Relaxed crystal structures

KFeO2 (I-4), relaxed in r2SCAN+U:
{"group": "I-4", "cell": {"a": 6.587, "c": 14.026}, "sites": [["Fe", "2a", 0, 0, 0], ["Fe", "8g", 0.0906, 0.2744, 0.173], ["O", "8g", 0.2064, 0.1096, 0.0774], ["O", "8g", 0.3019, 0.3571, 0.2541], ["O", "4f", 0, 0.5, 0.1037], ["K", "8g", 0.6357, 0.2593, 0.0822], ["K", "2d", 0, 0.5, 0.75]]}

Pb2Fe2O5 (Fdd2), relaxed in r2SCAN+U:
{"group": "Fdd2", "cell": {"a": 19.133, "b": 8.567, "c": 7.105}, "sites": [["Fe", "16b", 0.0924, 0.0553, 0.847], ["Pb", "16b", 0.0572, 1.1513, 0.4114], ["O", "8a", 0, 0, -0.1813], ["O", "16b", 0.1125, 0.0946, 0.1353], ["O", "16b", 0.134, 0.0249, 0.593]]}

Sr2Fe2O5 (Fdd2), relaxed in r2SCAN+U:
{"group": "Fdd2", "cell": {"a": 16.846, "b": 8.764, "c": 6.894}, "sites": [["Fe", "16b", 0.102, 0.0716, 0.847], ["Sr", "16b", 0.0456, 1.2201, 0.4724], ["O", "8a", 0, 0, -0.2271], ["O", "16b", 0.0884, 0.1388, 0.1366], ["O", "16b", 0.1518, 0.039, 0.5675]]}

Ba4Fe5O11 (P1), relaxed in r2SCAN+U:
{"group": "P1", "cell": {"a": 6.963, "b": 6.971, "c": 8.156, "alpha": 114.71, "beta": 114.88, "gamma": 90.44}, "sites": [["Ba", "1a", 0, 0, 0], ["Ba", "1a", 0.0831, 0.5721, 0.4388], ["Ba", "1a", 0.2311, 0.5311, 0.0114], ["Ba", "1a", 0.5941, 0.333, 0.406], ["Fe", "1a", 0.1701, 0.1111, 0.5378], ["Fe", "1a", 0.4585, 0.9967, 0.8949], ["Fe", "1a", 0.5822, 0.9174, 0.5409], ["Fe", "1a", 0.6492, 0.3971, 0.8789], ["Fe", "1a", 0.7396, 0.8426, 0.2207], ["O", "1a", 0.1729, 0.0037, 0.724], ["O", "1a", 0.2257, 0.3635, 0.2151], ["O", "1a", 0.2991, 0.9316, 0.3874], ["O", "1a", 0.3587, 0.3913, 0.7065], ["O", "1a", 0.4436, 0.9203, 0.0821], ["O", "1a", 0.5644, 0.8183, 0.7162], ["O", "1a", 0.6314, 0.2776, 0.0406], ["O", "1a", 0.6739, 0.717, 0.3676], ["O", "1a", 0.7611, 0.2083, 0.711], ["O", "1a", 0.8565, 0.6582, 0.0517], ["O", "1a", 0.9216, 0.1483, 0.3521]]}

Pb4Fe5O11 (I-4), relaxed in r2SCAN+U:
{"group": "I-4", "cell": {"a": 7.048, "c": 12.388}, "sites": [["Fe", "2a", 0, 0, 0], ["Fe", "8g", 0.0954, 0.2968, 0.1647], ["O", "8g", 0.2107, 0.1622, 0.0517], ["O", "8g", 0.2823, 0.3804, 0.26], ["O", "4f", 0, 0.5, 0.0763], ["O", "2b", 0, 0, 0.5], ["Pb", "8g", 0.5984, 0.2179, 0.0841]]}

NaFeO2 (I-4m2), relaxed in r2SCAN+U:
{"group": "I-4m2", "cell": {"a": 9.791, "c": 5.383}, "sites": [["Fe", "8g", 0.1714, 0.1714, 0], ["O", "8i", 0.1999, 0, 0.1385], ["O", "8h", 0.8033, 0.3033, 0.25], ["Na", "8i", 0.279, 0, 0.527]]}

AgFeO2 (I-4m2), relaxed in r2SCAN+U:
{"group": "I-4m2", "cell": {"a": 9.697, "c": 5.446}, "sites": [["Fe", "8g", 0.1726, 0.1726, 0], ["O", "8i", 0.1968, 0, 0.1403], ["O", "8h", 0.8066, 0.3066, 0.25], ["Ag", "8i", 0.2794, 0, 0.5132]]}
